Relaxed structures: amorphous As24Ge15Te38Se23

A learned potential made each cell by melting and quenching, and DFT then relaxed it at 0 K.

A cell of the glass, with its volume free (24 As, 15 Ge, 23 Se and 38 Te atoms), relaxed in r2SCAN+rVV10:
100
Lattice="14.74 0 0 0 14.74 0 0 0 14.74" pbc="T T T"
Se 11.433 1.003 0.24
Se 7.377 12.2 0.475
As 11.319 6.169 0.738
Ge 5.764 10.485 0.899
As 8.814 3.826 0.995
As 4.304 7.103 0.958
Ge 13.662 3.431 1.263
Se 12.866 7.961 1.313
As 2.631 9.009 1.276
Te 0.088 0.784 1.804
Te 11.245 11.956 1.79
Ge 2.014 2.634 1.939
Te 1.992 13.168 2.093
Se 0.887 4.675 2.155
Te 5.451 1.211 2.292
Ge 8.715 11.714 2.419
Se 8.489 1.903 2.505
Te 8.406 7.17 2.542
As 10.811 1.316 2.595
Te 11.776 3.698 3.144
Se 5.513 10.075 3.249
As 5.579 13.423 3.177
As 11.942 8.893 3.35
Ge 7.873 9.578 3.385
Se 3.378 1.814 3.712
Te 5.327 4.985 3.794
Te 14.354 9.734 4.072
Te 11.873 13.224 4.159
Te 7.997 13.407 4.285
Te 2.258 12.487 4.676
As 2.953 4.703 4.901
Se 11.829 7.031 4.919
Ge 9.443 7.177 4.971
As 5.548 7.219 5.202
Se 4.495 13.739 5.318
Te 2.939 7.3 5.517
Te 0.334 1.814 5.572
Se 8.644 9.374 5.635
Ge 13.053 11.388 5.606
Te 14.368 4.482 5.727
Te 6.374 1.639 6.036
Se 10.26 0.895 6.257
Te 8.732 5.166 6.482
Ge 11.737 4.403 6.702
As 3.771 3.844 7.142
Se 14.302 12.739 7.128
As 6.249 5.825 7.153
Se 11.827 10.195 7.275
As 8.491 1.725 7.643
Ge 1.893 2.295 7.611
As 14.311 6.653 7.707
Te 5.132 9.773 7.819
Te 11.806 2.056 7.958
Te 3.061 14.725 8.098
As 5.358 1.348 8.458
As 3.309 5.843 8.514
Ge 6.646 7.802 8.558
Te 0.65 9.023 8.65
Te 12.141 5.89 8.939
Te 9.206 8.221 8.879
As 13.16 11.443 8.882
Te 7.34 14.405 9.045
Ge 0.983 5.363 9.229
Te 8.757 10.915 9.28
As 11.615 13.363 9.268
As 0.339 2.993 9.401
Ge 3.502 8.83 9.775
Se 13.637 14.467 10.061
Te 4.723 4.861 10.527
Te 2.832 11.297 10.733
Te 8.011 3.822 10.759
Se 12.196 8.897 10.889
Ge 14.554 8.376 11.043
Te 5.244 12.662 10.998
Te 5.861 7.404 11.056
Te 3.04 0.558 11.356
As 1.716 2.862 11.485
Se 0.378 6.096 11.465
Te 7.185 10.803 11.619
Te 10.793 12.679 11.726
Te 10.56 3.716 11.946
As 12.75 14.547 12.293
As 6.583 2.616 12.636
As 12.131 10.478 12.693
Se 14.493 2.144 12.803
Se 0.645 9.558 12.943
Te 10.084 6.93 13.186
Se 8.007 0.863 13.305
Te 3.11 6.462 13.42
Se 14.306 13.099 13.449
Te 9.859 9.601 13.797
Ge 0.767 0.343 14.024
As 3.235 0.414 14.029
Ge 9.744 2.34 14.002
Se 12.923 4.92 14.213
Te 3.556 10.792 14.31
As 1.073 7.7 14.478
Se 3.116 2.752 14.559
Se 6.729 4.099 14.598
Te 6.512 8.174 14.692

A cell of the glass, with its volume free (24 As, 15 Ge, 23 Se and 38 Te atoms), relaxed in r2SCAN+rVV10:
100
Lattice="14.7616 0 0 0 14.7616 0 0 0 14.7616" pbc="T T T"
Ge 7.03 1.564 0.185
Se 14.551 6.791 0.231
Ge 11.079 14.065 0.234
Se 6.159 3.704 0.784
As 0.35 11.937 0.896
Ge 0.929 8.727 0.972
Se 11.029 1.505 1.163
As 6.025 10.078 1.519
Te 2.461 2.105 1.746
As 7.383 7.969 1.782
As 8.222 11.355 1.829
As 2.787 5.569 1.861
As 8.005 0.1 2.001
Se 2.444 12.236 2.039
As 0.322 5.395 2.127
Te 3.163 8.211 2.157
Te 0.046 0.827 2.271
Te 11.558 12.514 2.301
As 11.957 4.287 2.502
Te 14.067 10.037 2.617
As 5.674 14.136 2.61
As 11.52 6.758 2.747
Se 9.076 9.325 2.854
As 9.7 5.064 3.274
Te 5.296 1.743 3.725
As 1.032 12.743 3.932
Te 8.1 1.816 4
As 0.372 7.038 4.032
Te 5.953 7.312 4.029
Se 11.631 14.428 4.162
Te 3.247 4.635 4.272
As 4.644 11.031 4.611
Te 12.537 3.253 4.793
Te 6.513 12.856 4.786
Te 12.661 7.187 5.012
Te 1.015 10.417 5.146
As 2.787 13.847 5.384
As 0.977 5.166 5.547
Te 7.113 5.216 5.468
Se 10.963 10.838 5.452
As 6.394 9.506 5.571
Te 10.096 4.525 5.799
Te 0.858 0.797 6.009
Ge 11.26 13.097 6.121
Te 3.123 11.628 6.88
As 2.194 6.787 6.967
As 9.131 13.667 7.224
Se 5.105 8.407 7.268
Te 5.013 0.317 7.453
Te 9.062 7.907 7.463
Se 13.216 12.888 7.495
Se 3.933 3.843 7.59
Ge 10.324 10.172 7.647
Se 12.006 1.833 7.786
Te 14.737 7.873 7.871
Ge 1.296 1.69 8.415
Ge 10.052 0.71 8.634
Te 0.138 3.975 8.754
Ge 6.938 8.743 8.769
As 2.484 5.263 8.905
As 3.672 1.935 9.024
Se 12.299 9.746 8.952
As 9.369 11.994 9.045
Ge 12.953 14.734 8.959
Te 8.104 2.302 9.133
Te 6.843 11.315 9.142
Te 6.503 0.025 9.748
Se 0.228 0.322 10.103
Te 1.681 12.052 10.124
Te 9.783 5.115 10.5
Se 5.944 7.406 10.51
Te 2.86 9.552 10.499
Se 11.161 14.446 10.505
Te 0.652 7.945 10.555
As 10.867 8.857 10.696
Te 3.952 13.194 11.138
Te 12.013 6.552 11.194
Te 5.379 3.387 11.481
Te 12.218 10.618 12.101
Se 12.184 2.599 12.214
Te 2.867 3.33 12.496
Ge 6.328 8.279 12.705
Ge 8.626 5.623 12.807
Se 8.463 1.919 12.996
Se 8.641 7.992 13.185
Ge 6.363 4.794 13.42
Te 9.038 13.32 13.524
Se 12.933 13.911 13.501
Se 1.647 14.317 13.454
Te 14.11 3.152 13.733
Te 5.433 10.532 13.684
Se 5.317 0.15 13.929
Ge 10.503 2.709 13.934
Se 5.048 6.708 13.957
Se 1.079 10.325 13.993
Ge 3.197 1.249 14.094
As 8.933 10.853 14.281
Ge 14.522 0.65 14.44
Te 10.33 5.171 14.697
Te 11.445 10.109 14.703

A cell of the glass, with its volume free (24 As, 15 Ge, 23 Se and 38 Te atoms), relaxed in r2SCAN+rVV10:
100
Lattice="14.6426 0 0 0 14.6426 0 0 0 14.6426" pbc="T T T"
As 7.873 5.631 0.074
As 2.423 1.688 0.394
Se 8.787 0.572 0.642
Ge 2.158 10.032 0.592
As 4.655 7.415 0.706
As 7.117 7.951 0.652
Te 13.305 8.177 0.839
Se 6.024 2.427 0.913
Ge 7.546 13.234 1.049
Te 3.162 12.301 1.214
As 9.961 5.975 1.42
Te 8.935 11.009 1.374
Ge 13.665 14.103 1.422
As 3.863 3.362 1.621
Se 11.603 12.88 1.611
Te 12.944 1.98 1.826
Se 9.197 3.974 2.571
Te 5.303 10.289 2.609
Te 1.72 8.607 2.747
Te 1.024 4.741 2.837
Ge 5.99 1.321 2.998
Se 6.197 13.599 2.989
Te 0.841 13.164 3.066
Te 12.939 9.413 3.408
Se 3.793 1.823 3.647
As 0.12 2.348 3.667
Te 5.089 5.665 3.684
As 8.728 10.484 4.005
As 11.427 12.593 4.042
Te 6.967 8.503 4.147
Te 10.459 8.516 4.084
Se 12.282 5.559 4.257
As 3.551 9.59 4.41
Se 7.609 2.197 4.541
Se 9.586 14.141 4.509
Ge 10.218 4.393 4.679
Te 13.405 14.116 4.915
Te 2.674 5.308 5.013
Se 2.961 11.848 5.134
Ge 13.188 3.539 5.166
Ge 6.465 4.129 5.334
Se 11.163 2.507 5.812
Te 8.466 5.57 6.24
As 13.998 10.914 6.189
Te 1.788 0.521 6.56
Ge 8.598 13.493 6.609
Se 6.328 14.374 6.565
Se 14.614 4.275 6.984
As 1.73 11.04 7.042
As 8.647 11.011 6.999
Se 6.225 11.079 7.002
Te 4.807 3.386 7.206
Se 13.843 8.879 7.467
Te 4.095 7.643 7.55
As 11.461 8.9 7.703
As 13.06 12.688 7.773
Ge 0.85 13.181 7.969
Ge 0.55 2.238 8.079
Te 11.347 6.418 8.52
Se 9.322 0.04 8.583
Ge 7.019 0.716 8.618
Ge 5.779 9.323 8.584
Se 6.744 3.088 8.835
Ge 4.467 12.803 8.846
Se 13.283 1.188 9.052
Te 8.113 8.292 9.159
As 13.879 6.354 9.39
As 11.926 3.166 9.518
As 8.9 10.79 9.516
Se 2.164 2.94 9.697
Te 3.079 6.929 10.006
As 11.189 9.833 10.035
Te 13.023 11.665 10.212
Se 5.678 14.404 10.308
Te 1.922 13.312 10.413
Te 1.663 9.255 10.634
Te 4.71 10.617 10.554
Se 13.436 4.488 10.857
Ge 1.81 1.208 11.277
Te 13.958 7.895 11.492
Te 8.568 2.803 11.689
As 11.155 2.584 11.829
As 8.098 12.86 11.984
Se 11.183 0.108 12.223
As 14.261 1.474 12.435
As 8.448 6.204 12.378
As 10.956 6.566 12.505
Te 7.868 8.792 12.845
Ge 8.896 0.391 12.865
Te 3.855 1.431 12.868
Te 1.944 5.651 13.096
Te 10.289 12.05 13.128
Se 3.639 8.874 13.721
Te 6.098 12.526 13.653
Te 0.122 13.866 13.667
Te 4.616 5.211 13.794
Te 10.624 8.682 14.083
Te 0.547 3.417 14.239
Te 14.407 10.389 14.19
Te 11.551 4.8 14.338

A cell of the glass, with its volume free (24 As, 15 Ge, 23 Se and 38 Te atoms), relaxed in r2SCAN+rVV10:
100
Lattice="14.7305 0 0 0 14.7305 0 0 0 14.7305" pbc="T T T"
Se 4.771 12.835 0.142
As 2.239 7.201 0.252
Te 2.461 4.686 0.609
As 13.993 2.247 0.698
Se 13.23 4.538 0.838
Se 5.145 2.008 0.855
As 4.614 8.104 0.87
Se 8.494 3.787 1.127
Se 1.593 13.218 1.173
Ge 11.764 1.305 1.319
As 1.643 10.691 1.359
Te 10.761 7.653 1.568
Te 10.14 11.537 1.844
Se 12.486 13.777 1.8
Se 3.948 10.189 1.934
Te 7.595 10.403 2.122
Se 8.107 14.627 2.053
Te 0.975 7.921 2.449
Te 5.169 5.978 2.682
Ge 8.573 2.093 2.807
Se 13.436 10.779 3.076
Se 10.894 2.298 3.32
As 1.433 13.432 3.545
Te 1.933 2.24 3.573
Te 8.084 6.397 3.668
Te 12.858 6.793 3.733
As 1.02 10.956 3.734
Ge 13.848 14.306 3.706
Se 4.711 14.017 3.755
Se 14.173 1.979 4.081
Ge 7.074 13.902 4.066
As 10.051 11.975 4.438
As 7.58 11.559 4.525
Te 1.745 6.558 4.802
Ge 12.851 9.246 4.787
Te 7.253 2.785 4.926
Te 5.163 9.069 4.886
As 4.294 6.549 5.13
Te 10.623 5.871 5.155
As 10.446 9.63 5.231
Ge 7.805 8.45 5.426
Se 12.564 13.615 5.587
As 3.132 2.017 5.878
As 7.996 0.478 5.958
Ge 3.996 14.366 6.001
Te 14.519 9.466 6.773
Te 2.762 12.147 6.873
Ge 4.712 10.423 7.174
Te 14.602 14.107 7.202
As 1.172 2.317 7.385
Te 7.082 6.655 7.394
As 12.002 3.579 7.622
Se 10.448 10.111 7.586
Te 6.076 14.61 7.592
Te 12.915 6.046 7.691
As 9.526 4.057 7.903
Se 6.908 10.854 8.047
Ge 12.69 10.502 8.301
Te 2.111 4.575 8.433
As 9.448 6.453 8.615
Se 4.073 8.754 8.779
Ge 6.466 8.686 8.957
Ge 13.149 12.859 8.984
Te 11.055 14.39 9.028
Te 2.223 0.551 9.101
Te 5.973 3.143 9.174
Ge 14.424 4.923 9.528
Se 13.197 2.876 9.667
Te 8.584 2.773 9.995
Te 5.254 5.61 10.164
Se 12.719 9.213 10.309
Te 3.531 12.58 10.794
As 8.395 6.18 10.859
Te 9.745 12.876 10.922
Se 7.696 8.525 10.981
Se 14.323 12.85 11.054
Te 2.606 2.459 11.181
As 6.096 12.711 11.244
As 10.849 6.59 11.393
Se 1.466 9.492 11.555
Ge 14.074 10.559 11.726
Te 14.653 5.982 11.933
Te 6.552 0.405 12.114
Te 3.704 5.141 12.693
Se 10.716 4.695 12.836
As 10.576 8.646 12.804
Te 4.769 9.617 12.854
As 2.66 11.164 12.857
Se 13.62 2.054 13.024
Ge 13.033 4.35 13.199
Te 2.17 0.832 13.346
Te 10.9 13.316 13.349
As 6.37 11.656 13.497
Ge 4.686 0.312 13.909
Te 6.126 5.596 13.996
Te 9.964 1.132 14.144
Te 13.217 10.685 14.171
As 6.823 3.04 14.259
As 12.478 8.066 14.316
Te 8.601 8.176 14.494

A cell of the glass, with its volume free (24 As, 15 Ge, 23 Se and 38 Te atoms), relaxed in r2SCAN+rVV10:
100
Lattice="14.7065 0 0 0 14.7065 0 0 0 14.7065" pbc="T T T"
As 6.282 8.393 0.029
Te 4.562 2.085 0.211
Te 12.519 4.717 0.461
As 0.036 3.277 0.88
As 2.474 9.087 1.038
Se 4.14 10.826 1.009
As 8.559 11.558 0.967
Te 8.755 8.897 1.097
Se 10.812 13.467 1.533
Te 1.653 5.254 1.567
Te 8.632 2.087 1.845
Te 3.03 13.92 1.751
As 2.702 1.834 2.093
Te 5.847 5.17 2.134
Te 13.721 7.621 2.172
Ge 5.59 7.843 2.336
Te 12.579 0.46 2.389
Te 6.748 12.706 2.545
Te 11.915 9.775 2.739
Te 0.613 11.559 3.017
Se 3.325 8.015 3.058
Ge 8.109 4.211 3.213
As 11.698 4.236 3.279
Se 9.871 5.799 3.474
Ge 0.518 4.921 3.91
Te 7.281 8.849 4.016
Se 14.681 2.572 4.132
As 13.111 6.132 4.236
As 2.319 13.223 4.182
Te 4.046 2.123 4.369
As 9.614 0.113 4.663
As 9.86 12.329 4.669
Te 13.122 13.942 4.794
Se 3.964 11.583 4.897
Te 10.882 8.861 5.071
Te 0.564 9.727 5.12
As 7.4 12.145 5.061
Se 7.535 3.407 5.377
Se 1.987 5.678 5.623
Se 5.38 6.134 5.878
As 5.58 8.543 6.043
Te 11.247 3.086 6.129
Te 7.422 14.567 6.145
Ge 2.607 3.437 6.173
As 11.326 0.388 6.414
As 7.667 5.635 6.434
Ge 0.35 2.51 6.511
As 2.161 11.289 6.515
As 12.043 10.351 6.911
Se 10.352 12.128 7.019
Te 4.233 14.3 7.402
Te 0.273 0.115 7.454
Te 7.777 8.842 7.512
Te 13.294 4 7.754
As 3.166 9.559 7.95
Se 3.955 3.723 8.096
Se 11.011 8.788 8.483
As 5.048 11.05 8.642
As 7.188 4.585 8.69
As 0.174 8.214 8.881
Ge 3.693 1.527 9.03
Se 0.197 11.738 9.028
Se 9.324 1.004 9.317
Te 9.595 5.1 9.563
As 3.676 12.882 9.556
Te 1.217 1.128 9.846
Se 5.781 6.173 9.83
Ge 6.857 8.3 9.879
As 1.61 9.976 9.87
Se 12.188 13.386 10.027
Ge 12.781 8.887 10.078
Se 8.464 12.13 10.183
Te 1.035 6.253 10.36
Se 5.298 9.881 10.734
Ge 13.173 11.274 10.671
Ge 9.969 13.887 10.732
Se 5.22 1.483 10.796
Ge 9.67 2.83 10.826
Ge 5.24 13.795 11.406
Te 12.136 2.865 11.681
Te 8.698 8.39 11.712
Te 12.212 7.291 12.012
Ge 8.714 10.971 12.239
Se 7.921 2.652 12.463
Te 0.215 7.286 12.79
Te 2.907 13.791 12.906
Te 14.399 11.087 12.989
Se 9.772 14.532 13.019
Te 0.821 2.843 13.084
Se 10.963 10.916 13.112
Te 3.268 11.106 13.261
Te 3.287 4.011 13.398
Te 14.034 13.745 13.555
Te 3.458 7.572 13.782
Se 7.11 11.839 13.796
Ge 11.482 13.142 13.94
As 11.573 2.392 14.168
Ge 9.272 3.291 14.307
As 6.607 5.9 14.308
Te 9.237 5.868 14.427

A cell of the glass, with its volume free (24 As, 15 Ge, 23 Se and 38 Te atoms), relaxed in r2SCAN+rVV10:
100
Lattice="14.6804 0 0 0 14.6804 0 0 0 14.6804" pbc="T T T"
As 9.299 11.265 0.046
Te 7.669 5.71 0.441
Te 1.409 6.856 0.5
As 2.521 11.73 0.736
As 0.083 4.601 0.804
Te 12.28 5.525 0.948
Te 9.108 8.731 0.9
Ge 5.188 9.072 1.146
Se 4.08 4.068 1.536
Se 13.033 1.574 1.618
Se 7.194 2.132 1.846
As 0.303 11.318 1.771
Te 11.266 12.029 1.796
Ge 0.477 0.529 1.901
As 9.993 14.342 2.021
Te 12.554 7.986 2.119
Ge 6.355 4.354 2.195
Se 6.015 11.058 2.196
Ge 3.065 6.069 2.322
Ge 3.876 11.915 2.81
Se 4.63 7.697 3.051
Se 1.641 2.083 3.273
As 0.133 4.003 3.274
As 1.179 9.538 3.324
Se 0.457 13.208 3.277
Ge 6.453 0.689 3.595
Te 3.985 14.414 3.575
Te 8.189 13.469 3.745
Se 1.751 5.52 4.249
Se 9.878 2.842 4.331
Se 6.802 5.348 4.313
As 13.05 7.004 4.508
Se 2.801 10.731 4.626
Te 8.933 10.264 4.736
Te 10.533 6.754 5.078
Te 13.754 9.66 5.066
As 12.832 0.538 5.243
Ge 7.87 3.534 5.412
As 6.494 9.539 5.373
Se 6.265 1.8 5.707
Te 12.033 12.818 5.724
Ge 10.879 1.75 6.187
Te 5.837 11.911 6.375
Te 2.896 2.276 6.883
Te 10.113 9.817 7.199
Te 1.899 14.415 7.238
Se 9.282 0.424 7.306
Ge 14.182 0.788 7.314
Te 0.201 3.314 7.303
Ge 10.358 5.484 7.391
Se 5.04 6.69 7.39
Te 7.236 8.108 7.422
As 0.482 9.38 7.375
Se 8.216 4.415 7.586
Te 14.325 6.932 7.733
Te 3.743 10.909 7.835
Te 11.821 3.4 8.028
Ge 10.918 13.509 7.999
Se 13.684 10.781 8.695
As 9.355 11.777 8.877
Te 5.841 14.443 8.992
Te 12.803 0.012 9.415
Te 5.627 2.497 9.387
Te 10.667 7.085 9.422
As 2.907 5.183 9.535
As 4.593 7.022 9.709
Ge 1.069 6.779 9.926
Se 1.952 8.999 10.325
Te 5.112 10.742 10.251
As 10.635 10.366 10.543
As 1.617 12.941 10.525
Te 6.653 5.743 10.845
Ge 14.494 9.941 10.806
Te 1.383 0.928 10.94
Se 8.785 0.594 11.008
As 7.706 2.812 11.103
Te 13.201 4.34 11.191
Te 8.523 8.929 11.152
Te 10.576 5.059 11.63
Te 5.428 14.078 11.772
As 3.592 12.227 11.903
Te 2.685 4.455 12.012
Se 13.162 8.382 12.044
As 4.131 1.803 12.058
As 14.614 6.406 12.109
Se 0.151 11.868 12.178
Te 7.127 10.832 12.804
Te 11.15 11.538 12.829
Se 12.204 0.053 13.023
Ge 9.945 0.864 13.066
Se 6.297 2.653 13.148
As 0.763 1.924 13.343
Ge 5.464 5.135 13.27
As 12.987 2.147 13.889
Te 9.874 3.253 13.987
As 6.93 8.375 14.166
As 1.392 14.495 14.401
Te 3.872 0.655 14.613
Se 3.187 9.568 14.57
Te 8.378 14.145 14.625
